Relaxed structures from a DFT study of these cases:
- cleavage on the (10-10) plane of Ru (P63/mmc)
- the (10-10) surface of Ru (P63/mmc); cut between atomic planes 1.56 Å apart

They can include metastable forms, forms that only their symmetry keeps from distorting, and reference structures, such as a clean host or a free molecule. Many lattices were held, and may come from another functional. Learned potentials proposed many of the starting structures, and made any amorphous part.

A slab (14 Ru atoms), relaxed in r2SCAN with the first 4 atoms held:
14
Lattice="2.7042 0 0 0 4.2604 0 0 0 27.3" pbc="T T F"
Ru 1.352 1.065 11.714
Ru 1.352 3.195 13.276
Ru 0 1.065 14.056
Ru 0 3.195 15.618
Ru 0 3.195 6.354
Ru 1.352 1.065 7.027
Ru 1.352 3.195 8.572
Ru 0 1.065 9.346
Ru 0 3.195 10.942
Ru 1.352 1.065 16.39
Ru 1.352 3.195 17.986
Ru 0 1.065 18.76
Ru 0 3.195 20.305
Ru 1.352 1.065 20.978

A slab (14 Ru atoms), relaxed in r2SCAN with the first 4 atoms held:
14
Lattice="2.7042 0 0 0 4.2604 0 0 0 28.1" pbc="T T F"
Ru 0 3.195 12.495
Ru 1.352 1.065 13.276
Ru 1.352 3.195 14.837
Ru 0 1.065 15.618
Ru 0 1.065 6.394
Ru 0 3.195 7.801
Ru 1.352 1.065 8.595
Ru 1.352 3.195 10.127
Ru 0 1.065 10.943
Ru 0 3.195 17.169
Ru 1.352 1.065 17.986
Ru 1.352 3.195 19.517
Ru 0 1.065 20.311
Ru 0 3.195 21.719

A slab (14 Ru atoms, net moment 0.9 μB), relaxed in r2SCAN with the first 4 atoms held:
14
Lattice="2.7042 0 0 0 4.2604 0 0 0 27.3" pbc="T T F"
Ru 1.352 1.065 11.714
Ru 1.352 3.195 13.276
Ru 0 1.065 14.056
Ru 0 3.195 15.618
Ru 0 3.195 6.353
Ru 1.352 1.065 7.034
Ru 1.352 3.195 8.576
Ru 0 1.065 9.346
Ru 0 3.195 10.942
Ru 1.352 1.065 16.39
Ru 1.352 3.195 17.986
Ru 0 1.065 18.756
Ru 0 3.195 20.298
Ru 1.352 1.065 20.98
